Relaxed structures: amorphous Al0.9Zn0.1O1.45 on GaN

The learned potential PET-MAD made the insulator by melting and quenching. DFT then relaxed each cell, the stacks only partly.

A periodic stack with two interfaces, and hydrogen caps where the channel is cut (Al48Ga120H18N120O86Zn5), relaxed in r2SCAN:
397
Lattice="9.5674 5.5237 0 -9.5674 5.5237 0 0 0 45.8253" pbc="T T T"
Ga -0.029 0.039 0.045
Ga -4.793 2.789 0.033
Ga -1.557 2.854 0.048
Ga 1.599 8.371 0.012
Ga 3.188 5.516 0.097
Ga 6.363 5.538 0.148
Ga 0.049 5.587 0.055
N -3.173 1.905 0.619
N 3.207 1.86 0.617
N -4.745 4.637 0.605
N 1.594 4.588 0.623
N -7.941 4.697 0.618
N -3.124 7.413 0.62
N 0.025 7.424 0.618
N -0.006 1.886 0.68
N 4.765 4.592 0.683
N 7.963 4.633 0.703
N -1.568 4.69 0.651
N 3.177 7.383 0.665
Ga 0.003 1.845 2.602
Ga -3.184 1.853 2.599
Ga -7.964 4.623 2.577
Ga -4.776 4.615 2.572
Ga -1.597 4.62 2.597
Ga 1.592 4.593 2.594
Ga 4.779 4.587 2.614
Ga -6.374 7.365 2.565
Ga -3.176 7.374 2.558
Ga -0.004 7.38 2.579
Ga 3.183 7.369 2.607
Ga -1.591 10.12 2.616
N 0 0 3.237
N -4.784 2.762 3.237
N -1.595 2.762 3.237
N 1.595 2.762 3.237
N 4.784 2.762 3.237
N -6.378 5.524 3.237
N -3.189 5.524 3.237
N 0 5.524 3.237
N 3.189 5.524 3.237
N 6.378 5.524 3.237
N -1.595 8.286 3.237
N 1.595 8.286 3.237
Ga 0 0 5.194
Ga -4.784 2.762 5.194
Ga -1.595 2.762 5.194
Ga 1.595 2.762 5.194
Ga 4.784 2.762 5.194
Ga -6.378 5.524 5.194
Ga -3.189 5.524 5.194
Ga 0 5.524 5.194
Ga 3.189 5.524 5.194
Ga 6.378 5.524 5.194
Ga -1.595 8.286 5.194
Ga 1.595 8.286 5.194
N -3.189 1.841 5.835
N 0 1.841 5.835
N 3.189 1.841 5.835
N -7.973 4.603 5.835
N -4.784 4.603 5.835
N -1.595 4.603 5.835
N 1.595 4.603 5.835
N 4.784 4.603 5.835
N 7.973 4.603 5.835
N -3.189 7.365 5.835
N 0 7.365 5.835
N 3.189 7.365 5.835
Ga -3.189 1.841 7.792
Ga 0 1.841 7.792
Ga 3.189 1.841 7.792
Ga -7.973 4.603 7.792
Ga -4.784 4.603 7.792
Ga -1.595 4.603 7.792
Ga 1.595 4.603 7.792
Ga 4.784 4.603 7.792
Ga 7.973 4.603 7.792
Ga -3.189 7.365 7.792
Ga 0 7.365 7.792
Ga 3.189 7.365 7.792
N 0 0 8.432
N -4.784 2.762 8.432
N -1.595 2.762 8.432
N 1.595 2.762 8.432
N 4.784 2.762 8.432
N -6.378 5.524 8.432
N -3.189 5.524 8.432
N 0 5.524 8.432
N 3.189 5.524 8.432
N 6.378 5.524 8.432
N -1.595 8.286 8.432
N 1.595 8.286 8.432
Ga 0 0 10.389
Ga -4.784 2.762 10.389
Ga -1.595 2.762 10.389
Ga 1.595 2.762 10.389
Ga 4.784 2.762 10.389
Ga -6.378 5.524 10.389
Ga -3.189 5.524 10.389
Ga 0 5.524 10.389
Ga 3.189 5.524 10.389
Ga 6.378 5.524 10.389
Ga -1.595 8.286 10.389
Ga 1.595 8.286 10.389
N -3.189 1.841 11.029
N 0 1.841 11.029
N 3.189 1.841 11.029
N -7.973 4.603 11.029
N -4.784 4.603 11.029
N -1.595 4.603 11.029
N 1.595 4.603 11.029
N 4.784 4.603 11.029
N 7.973 4.603 11.029
N -3.189 7.365 11.029
N 0 7.365 11.029
N 3.189 7.365 11.029
H -3.189 1.841 12.049
H 0 1.841 12.049
H 3.189 1.841 12.049
H -7.973 4.603 12.049
H -1.595 4.603 12.049
H 4.784 4.603 12.049
H -3.189 7.365 12.049
H 0 7.365 12.049
H 3.189 7.365 12.049
H -3.189 1.841 16.009
H 0 1.841 16.009
H 3.189 1.841 16.009
H -7.973 4.603 16.009
H -1.595 4.603 16.009
H 4.784 4.603 16.009
H -3.189 7.365 16.009
H 0 7.365 16.009
H 3.189 7.365 16.009
N -3.189 1.841 17.029
N 0 1.841 17.029
N 3.189 1.841 17.029
N -7.973 4.603 17.029
N -4.784 4.603 17.029
N -1.595 4.603 17.029
N 1.595 4.603 17.029
N 4.784 4.603 17.029
N 7.973 4.603 17.029
N -3.189 7.365 17.029
N 0 7.365 17.029
N 3.189 7.365 17.029
Ga 0 0 17.669
Ga -4.784 2.762 17.669
Ga -1.595 2.762 17.669
Ga 1.595 2.762 17.669
Ga 4.784 2.762 17.669
Ga -6.378 5.524 17.669
Ga -3.189 5.524 17.669
Ga 0 5.524 17.669
Ga 3.189 5.524 17.669
Ga 6.378 5.524 17.669
Ga -1.595 8.286 17.669
Ga 1.595 8.286 17.669
N 0 0 19.626
N -4.784 2.762 19.626
N -1.595 2.762 19.626
N 1.595 2.762 19.626
N 4.784 2.762 19.626
N -6.378 5.524 19.626
N -3.189 5.524 19.626
N 0 5.524 19.626
N 3.189 5.524 19.626
N 6.378 5.524 19.626
N -1.595 8.286 19.626
N 1.595 8.286 19.626
Ga -3.189 1.841 20.266
Ga 0 1.841 20.266
Ga 3.189 1.841 20.266
Ga -7.973 4.603 20.266
Ga -4.784 4.603 20.266
Ga -1.595 4.603 20.266
Ga 1.595 4.603 20.266
Ga 4.784 4.603 20.266
Ga 7.973 4.603 20.266
Ga -3.189 7.365 20.266
Ga 0 7.365 20.266
Ga 3.189 7.365 20.266
N -3.189 1.841 22.223
N 0 1.841 22.223
N 3.189 1.841 22.223
N -7.973 4.603 22.223
N -4.784 4.603 22.223
N -1.595 4.603 22.223
N 1.595 4.603 22.223
N 4.784 4.603 22.223
N 7.973 4.603 22.223
N -3.189 7.365 22.223
N 0 7.365 22.223
N 3.189 7.365 22.223
Ga 0 0 22.863
Ga -4.784 2.762 22.863
Ga -1.595 2.762 22.863
Ga 1.595 2.762 22.863
Ga 4.784 2.762 22.863
Ga -6.378 5.524 22.863
Ga -3.189 5.524 22.863
Ga 0 5.524 22.863
Ga 3.189 5.524 22.863
Ga 6.378 5.524 22.863
Ga -1.595 8.286 22.863
Ga 1.595 8.286 22.863
N 0 0 24.82
N -4.784 2.762 24.82
N -1.595 2.762 24.82
N 1.595 2.762 24.82
N 4.784 2.762 24.82
N -6.378 5.524 24.82
N -3.189 5.524 24.82
N 0 5.524 24.82
N 3.189 5.524 24.82
N 6.378 5.524 24.82
N -1.595 8.286 24.82
N 1.595 8.286 24.82
Ga -7.967 4.605 25.45
Ga 1.596 4.6 25.442
Ga 0.01 7.369 25.449
Ga -0.009 1.836 25.459
Ga -4.785 4.587 25.465
Ga -1.602 4.585 25.464
Ga 4.782 4.6 25.496
Ga 7.968 4.61 25.504
Ga -6.37 7.364 25.506
Ga -3.202 7.366 25.483
Ga 3.191 7.365 25.453
Ga 6.374 7.364 25.489
N -0.025 1.785 27.388
N -4.781 4.52 27.401
N -1.617 4.528 27.412
N -7.942 4.599 27.365
N 1.564 4.567 27.377
N -3.227 7.345 27.439
N 3.175 7.334 27.375
N 6.358 7.336 27.436
N 0.024 7.354 27.387
N 4.75 4.593 27.456
N -6.376 7.347 27.501
N -1.612 10.115 27.502
Ga -0.036 5.5 27.948
Ga 1.545 2.726 27.997
Ga -3.225 5.466 28.014
Ga 3.134 5.515 28.027
Ga -1.594 8.245 28.02
Ga 1.614 8.301 28.024
Ga -1.604 2.675 28.11
Ga -6.34 5.463 28.076
Ga 6.332 5.523 28.15
Ga 4.744 8.206 28.084
Ga 0.048 10.996 28.057
Ga 4.778 2.779 28.184
O 1.123 2.948 29.811
O -0.218 5.379 29.821
O 2.593 5.729 29.811
O -1.447 7.861 29.794
O 1.997 8.594 29.798
O -1.592 2.067 29.913
O -5.995 5.311 29.884
O -3.15 5.399 29.859
O -9.06 5.566 29.856
O 6.003 5.67 29.966
O 4.654 7.882 29.963
O 4.728 3.019 30.054
Al 1.269 4.653 30.482
Al -1.681 6.179 30.462
Al 0.08 1.626 30.583
Al 2.98 7.372 30.648
Al -7.643 4.623 30.946
Al 6.339 7.331 30.87
Zn -5.756 7.094 31.002
Al 5.563 4.319 31.091
Al -4.579 4.596 31.051
Al -1.093 8.596 31.427
O -3.348 3.43 31.647
O -7.488 6.444 31.631
O -2.479 9.48 31.793
O 0.542 9.109 31.901
O -6.133 3.971 31.964
O -1.312 6.865 32.002
O 1.319 4.293 32.12
O -4.449 6.104 32.062
O 2.331 6.973 32.193
O -0.276 1.536 32.323
O 4.33 4.828 32.274
O 6.461 6.449 32.528
Al 1.398 1.708 33.027
Al 2.705 4.57 33.111
Al 1.194 7.889 33.163
Al 8.048 6.197 33.367
Zn -2.918 3.219 33.586
Al 4.889 6.079 33.602
Al -5.906 3.703 33.745
Al -3.93 6.051 33.712
Al -1.462 6.59 33.737
O 2.474 2.883 33.823
O -2.425 5.107 33.88
O 4.807 7.902 33.994
O 0.046 7.163 34.234
O -3.001 7.535 34.151
O 1.968 9.112 34.247
O -0.842 10.379 34.227
O 3.2 5.706 34.343
O 1.404 0.827 34.57
O -1.689 2.01 34.551
O -5.224 5.197 34.599
Al 0.748 10.251 34.911
O 5.41 4.853 34.981
Al -3.587 8.709 35.333
Al 2.111 2.257 35.522
Al 3.811 5.203 35.945
Al -1.034 1.871 36.135
O -4.756 7.601 36.131
O 2.861 3.729 36.224
Al -5.199 5.727 36.352
O 0.583 2.501 36.476
O 0.606 10.082 36.686
O -3.483 5.384 36.799
O -2.539 8.788 36.769
O -6.758 6.617 36.938
O 3.276 6.562 36.951
O 7.875 5.944 37.065
O -6.072 4.202 37.239
O -1.78 2.939 37.344
Al -1.016 9.61 37.364
Al 3.776 2.851 37.53
Zn -2.114 6.616 37.625
O 4.752 4.491 37.719
Al -3.038 4.055 37.831
Al 3.761 8.014 37.822
Al -7.604 5.157 37.87
O -0.597 7.74 37.911
O -4.03 2.548 38.116
Al -2.543 1.508 38.169
Al 0.97 2.616 38.227
Al 6.097 3.591 38.327
Zn 2.707 5.402 38.547
O 0.749 0.909 38.702
O 2.488 3.358 38.724
O -4.531 7.754 38.937
O 1.464 9.133 39.042
O -1.953 9.678 39.02
O -2.456 5.15 39.092
Al 0.494 7.579 39.282
O 3.296 7.233 39.383
O 0.896 5.85 39.452
O -0.056 3.136 39.586
O -6.533 5.663 39.623
O -2.04 1.269 39.84
Al -0.195 1.299 40.194
Al -5.337 6.803 40.248
Al -7.68 4.594 40.448
Al 0.283 4.584 40.507
Al -1.221 9.529 40.619
Al -2.831 4.925 40.773
O -0.31 8.023 40.847
O 0.195 10.631 40.865
O -3.477 3.391 41.118
Al 3.334 7.481 41.059
Al 6.495 7.267 41.241
O -4.035 6.123 41.346
O -1.183 4.961 41.581
O 2.983 9.216 41.574
O 0.481 1.894 41.748
O 4.812 6.635 41.697
O 1.563 4.271 41.818
O 7.126 4.26 41.751
O -6.105 7.385 41.78
O 1.997 6.924 42.044
Al 1.984 2.603 42.311
O -1.994 1.246 42.495
Zn 0.191 8.133 42.766
Al 1.734 5.551 43.011
Al -4.76 6.567 42.971
Al -0.462 1.817 43.24
Al 7.599 4.962 43.244
Al -6.353 3.701 43.323
Al -1.395 4.878 43.337
Al 4.711 6.33 43.421
O -5.89 5.333 43.867
O -2.918 5.594 43.9
O 0.161 5.67 43.942
O 1.387 2.462 43.979
O 3.212 5.494 44.019
O -4.698 7.927 44.015
O 4.454 8.049 43.996
O 1.684 8.703 44.026
O -1.29 8.808 43.954
O -1.227 3.25 44.052
O 6.07 5.462 44.145
O 9.058 5.797 44.122
Ga -6.318 5.584 45.746
Ga -1.561 8.364 45.717
Ga 1.598 2.729 45.785
Ga -3.155 5.601 45.757
Ga -4.742 8.288 45.753

A periodic stack with two interfaces, and hydrogen caps where the channel is cut (Al48Ga120H18N120O86Zn5), relaxed in r2SCAN:
397
Lattice="9.5674 5.5237 0 -9.5674 5.5237 0 0 0 45.7297" pbc="T T T"
Ga -6.447 5.473 0.02
Ga -4.802 8.255 0.009
Ga 1.573 8.252 0.021
Ga -1.689 2.752 0.051
Ga 3.165 5.455 0.107
Ga 6.309 5.51 0.1
Ga 4.718 8.226 0.114
N -0.072 1.812 0.633
N 3.122 1.826 0.552
N -1.644 4.602 0.59
N -3.227 7.302 0.631
N -0.045 7.347 0.621
N -1.644 10.083 0.588
N 1.489 10.109 0.602
N 4.751 4.546 0.726
N -4.847 4.555 0.676
N 1.538 4.596 0.669
N 3.139 7.322 0.688
N 6.319 7.354 0.716
Ga -3.193 1.843 2.637
Ga -0.008 1.833 2.579
Ga 3.179 1.844 2.561
Ga -4.785 4.601 2.605
Ga -1.601 4.61 2.564
Ga 1.582 4.603 2.602
Ga 4.781 4.594 2.634
Ga -3.191 7.355 2.579
Ga -0.007 7.361 2.574
Ga 3.181 7.361 2.625
Ga -1.592 10.119 2.568
Ga 1.573 10.126 2.571
N 0 0 3.237
N -4.784 2.762 3.237
N -1.595 2.762 3.237
N 1.595 2.762 3.237
N 4.784 2.762 3.237
N -6.378 5.524 3.237
N -3.189 5.524 3.237
N 0 5.524 3.237
N 3.189 5.524 3.237
N 6.378 5.524 3.237
N -1.595 8.286 3.237
N 1.595 8.286 3.237
Ga 0 0 5.194
Ga -4.784 2.762 5.194
Ga -1.595 2.762 5.194
Ga 1.595 2.762 5.194
Ga 4.784 2.762 5.194
Ga -6.378 5.524 5.194
Ga -3.189 5.524 5.194
Ga 0 5.524 5.194
Ga 3.189 5.524 5.194
Ga 6.378 5.524 5.194
Ga -1.595 8.286 5.194
Ga 1.595 8.286 5.194
N -3.189 1.841 5.835
N 0 1.841 5.835
N 3.189 1.841 5.835
N -7.973 4.603 5.835
N -4.784 4.603 5.835
N -1.595 4.603 5.835
N 1.595 4.603 5.835
N 4.784 4.603 5.835
N 7.973 4.603 5.835
N -3.189 7.365 5.835
N 0 7.365 5.835
N 3.189 7.365 5.835
Ga -3.189 1.841 7.792
Ga 0 1.841 7.792
Ga 3.189 1.841 7.792
Ga -7.973 4.603 7.792
Ga -4.784 4.603 7.792
Ga -1.595 4.603 7.792
Ga 1.595 4.603 7.792
Ga 4.784 4.603 7.792
Ga 7.973 4.603 7.792
Ga -3.189 7.365 7.792
Ga 0 7.365 7.792
Ga 3.189 7.365 7.792
N 0 0 8.432
N -4.784 2.762 8.432
N -1.595 2.762 8.432
N 1.595 2.762 8.432
N 4.784 2.762 8.432
N -6.378 5.524 8.432
N -3.189 5.524 8.432
N 0 5.524 8.432
N 3.189 5.524 8.432
N 6.378 5.524 8.432
N -1.595 8.286 8.432
N 1.595 8.286 8.432
Ga 0 0 10.389
Ga -4.784 2.762 10.389
Ga -1.595 2.762 10.389
Ga 1.595 2.762 10.389
Ga 4.784 2.762 10.389
Ga -6.378 5.524 10.389
Ga -3.189 5.524 10.389
Ga 0 5.524 10.389
Ga 3.189 5.524 10.389
Ga 6.378 5.524 10.389
Ga -1.595 8.286 10.389
Ga 1.595 8.286 10.389
N -3.189 1.841 11.029
N 0 1.841 11.029
N 3.189 1.841 11.029
N -7.973 4.603 11.029
N -4.784 4.603 11.029
N -1.595 4.603 11.029
N 1.595 4.603 11.029
N 4.784 4.603 11.029
N 7.973 4.603 11.029
N -3.189 7.365 11.029
N 0 7.365 11.029
N 3.189 7.365 11.029
H -3.189 1.841 12.049
H 0 1.841 12.049
H 3.189 1.841 12.049
H -7.973 4.603 12.049
H -1.595 4.603 12.049
H 4.784 4.603 12.049
H -3.189 7.365 12.049
H 0 7.365 12.049
H 3.189 7.365 12.049
H -3.189 1.841 16.009
H 0 1.841 16.009
H 3.189 1.841 16.009
H -7.973 4.603 16.009
H -1.595 4.603 16.009
H 4.784 4.603 16.009
H -3.189 7.365 16.009
H 0 7.365 16.009
H 3.189 7.365 16.009
N -3.189 1.841 17.029
N 0 1.841 17.029
N 3.189 1.841 17.029
N -7.973 4.603 17.029
N -4.784 4.603 17.029
N -1.595 4.603 17.029
N 1.595 4.603 17.029
N 4.784 4.603 17.029
N 7.973 4.603 17.029
N -3.189 7.365 17.029
N 0 7.365 17.029
N 3.189 7.365 17.029
Ga 0 0 17.669
Ga -4.784 2.762 17.669
Ga -1.595 2.762 17.669
Ga 1.595 2.762 17.669
Ga 4.784 2.762 17.669
Ga -6.378 5.524 17.669
Ga -3.189 5.524 17.669
Ga 0 5.524 17.669
Ga 3.189 5.524 17.669
Ga 6.378 5.524 17.669
Ga -1.595 8.286 17.669
Ga 1.595 8.286 17.669
N 0 0 19.626
N -4.784 2.762 19.626
N -1.595 2.762 19.626
N 1.595 2.762 19.626
N 4.784 2.762 19.626
N -6.378 5.524 19.626
N -3.189 5.524 19.626
N 0 5.524 19.626
N 3.189 5.524 19.626
N 6.378 5.524 19.626
N -1.595 8.286 19.626
N 1.595 8.286 19.626
Ga -3.189 1.841 20.266
Ga 0 1.841 20.266
Ga 3.189 1.841 20.266
Ga -7.973 4.603 20.266
Ga -4.784 4.603 20.266
Ga -1.595 4.603 20.266
Ga 1.595 4.603 20.266
Ga 4.784 4.603 20.266
Ga 7.973 4.603 20.266
Ga -3.189 7.365 20.266
Ga 0 7.365 20.266
Ga 3.189 7.365 20.266
N -3.189 1.841 22.223
N 0 1.841 22.223
N 3.189 1.841 22.223
N -7.973 4.603 22.223
N -4.784 4.603 22.223
N -1.595 4.603 22.223
N 1.595 4.603 22.223
N 4.784 4.603 22.223
N 7.973 4.603 22.223
N -3.189 7.365 22.223
N 0 7.365 22.223
N 3.189 7.365 22.223
Ga 0 0 22.863
Ga -4.784 2.762 22.863
Ga -1.595 2.762 22.863
Ga 1.595 2.762 22.863
Ga 4.784 2.762 22.863
Ga -6.378 5.524 22.863
Ga -3.189 5.524 22.863
Ga 0 5.524 22.863
Ga 3.189 5.524 22.863
Ga 6.378 5.524 22.863
Ga -1.595 8.286 22.863
Ga 1.595 8.286 22.863
N 0 0 24.82
N -4.784 2.762 24.82
N -1.595 2.762 24.82
N 1.595 2.762 24.82
N 4.784 2.762 24.82
N -6.378 5.524 24.82
N -3.189 5.524 24.82
N 0 5.524 24.82
N 3.189 5.524 24.82
N 6.378 5.524 24.82
N -1.595 8.286 24.82
N 1.595 8.286 24.82
Ga -1.6 4.607 25.446
Ga 1.595 4.608 25.45
Ga 0.009 7.373 25.402
Ga 3.194 7.354 25.415
Ga 0.005 1.847 25.451
Ga 3.204 1.852 25.486
Ga -7.966 4.62 25.485
Ga -4.785 4.618 25.493
Ga 4.798 4.6 25.517
Ga 7.971 4.619 25.466
Ga 6.402 7.349 25.48
Ga -3.178 7.362 25.527
N 3.251 7.332 27.325
N 0.089 7.421 27.3
N -3.083 1.821 27.448
N 0.056 1.884 27.376
N 3.266 1.918 27.428
N -1.573 4.638 27.368
N 1.592 4.648 27.394
N 7.995 4.667 27.393
N -4.772 4.632 27.459
N 4.836 4.607 27.521
N -7.931 4.66 27.46
N -3.091 7.373 27.556
Ga -4.73 2.745 27.908
Ga -0.005 5.605 27.928
Ga 1.698 8.316 27.926
Ga -1.515 2.823 28.02
Ga 1.641 2.802 28.011
Ga 3.191 5.506 28.045
Ga -1.44 8.364 28.001
Ga 0.026 0.06 28.061
Ga -3.15 5.481 28.186
Ga 6.435 5.51 28.213
Ga -6.352 5.606 28.172
Ga -4.705 8.284 28.19
O -0.504 8.903 29.589
O -0.421 6.14 29.698
O 4.853 7.785 29.667
O 1.956 7.895 29.741
O 1.4 2.984 29.825
O -0.303 0.54 29.855
O -1.349 3.132 29.9
O 3.015 5.464 29.93
O -6.465 6.001 29.909
O -3.014 5.017 29.969
O 6.684 4.983 30.078
O -4.586 8.183 30.109
Al 0.36 7.577 30.389
Al 3.434 7.169 30.458
Al -0.006 2.189 30.611
Zn -3.344 3.147 30.678
Al -1.112 10.206 30.71
Al -1.315 4.973 30.769
Al -5.826 7.137 31.031
Al 2.003 4.299 31.082
Al 5.965 3.7 31.191
O 0.269 4.483 31.563
O -1.974 8.73 31.613
O 2.942 2.977 31.852
O 0.622 7.592 32.129
O 3.638 7.724 32.07
O -0.196 1.795 32.284
O -3.062 2.302 32.31
O -1.965 5.673 32.286
O -0.116 10.216 32.298
O -5.195 6.23 32.402
O 2.627 5.325 32.494
Al -0.69 8.608 32.836
O 5.31 3.82 32.863
Al -3.576 5.656 32.959
Al 2.266 7.025 33.071
Al 0.527 0.508 33.304
Al 3.534 4.004 33.356
Zn -0.128 5.207 33.392
Al -1.734 2.129 33.546
Al 5.023 7.933 33.514
O -4.131 4.175 33.782
O -1.135 3.693 34.199
O -7.546 5.709 34.182
Al -5.817 6.419 34.189
O -3.783 6.837 34.312
Al -3.348 8.563 34.331
O -1.543 8.587 34.321
O 1.094 6.492 34.386
O 3.453 7.53 34.43
O -0.627 0.998 34.529
O 3.219 2.58 34.456
O 6.307 6.98 34.558
O 3.314 4.934 35.074
Zn -3.566 4.776 35.525
Al 2.527 6.449 35.48
O 5.847 4.094 35.62
Al 2.571 3.521 35.829
O -5.606 5.541 35.778
Al -0.724 4.002 35.877
Al 6.296 5.737 35.881
O 0.957 4.043 36.103
Zn -0.9 9.247 36.063
Al -7.377 5.301 36.163
Al -0.537 1.151 36.276
O -1.777 5.323 36.269
O 1.169 9.396 36.34
O 1.141 1.203 36.738
O 7.914 5.41 36.666
O -1.435 2.604 36.766
O -3.999 3.897 37.243
O 5.502 6.725 37.173
O 2.552 6.99 37.206
O -0.618 7.687 37.223
O 3.223 2.963 37.346
Al -1.927 6.548 37.486
Al 1.1 8.125 37.58
Al -2.955 2.579 37.707
Al -4.948 5.341 37.697
O -3.725 6.666 37.678
O -6.695 5.536 37.96
Al 2.195 1.666 38.198
Al 4.077 6.658 38.235
Al 4.209 3.455 38.73
O 3.543 5.151 39.137
O -1.821 6.249 39.235
O 1.223 8.466 39.25
O 0.994 2.374 39.434
O -2.141 2.53 39.378
O -3.733 8.555 39.358
O 6.037 5.651 39.525
O 4.594 7.815 39.508
O 3.475 2.095 39.599
O -4.501 5.188 39.568
Al -3.592 6.74 39.589
Al -0.558 2.877 40.194
Al 6.623 4.278 40.323
Al 6.236 7.092 40.424
Al -4.857 3.763 40.463
O -1.193 9.86 40.52
Al 0.247 8.795 40.578
Al 2.263 2.351 40.824
Al 3.141 5.507 40.852
Al -1.343 6.004 40.876
O -0.523 4.452 41.057
O 2.51 3.975 41.449
O -2.969 6.662 41.437
O -0.376 7.374 41.488
O -0.196 1.784 41.586
O -3.686 2.975 41.658
O 2.06 6.572 41.742
O -5.927 4.16 41.776
Al 8.836 5.527 41.846
O 7.173 6.306 41.812
O 6.013 3.789 41.928
O 0.792 9.931 41.871
O 4.484 6.067 41.96
O -7.176 6.757 42.072
Al -7.274 5.127 42.425
Zn 1.05 4.609 42.585
Al -3.166 7.801 42.813
Al 6.273 7.261 43.046
Al 4.943 4.667 43.122
Al 3.135 6.949 43.099
Al -4.883 4.298 43.241
Al 0.073 7.342 43.189
Al -0.295 2.069 43.317
O -0.272 0.335 43.762
O 0.005 5.708 43.828
O -1.575 7.992 43.809
O -1.907 2.563 43.924
O 5.101 2.968 43.946
O -3.665 5.389 43.866
O 1.659 7.887 43.91
O 4.638 8.082 43.893
O 0.94 3.078 43.967
O -6.425 4.945 44.002
O 3.346 5.386 44.013
O 6.046 5.742 44.048
Ga 9.469 5.518 45.621
Ga 1.503 2.788 45.701
Ga -3.275 5.473 45.656
Ga -0.033 5.496 45.668
Ga -1.658 8.229 45.697
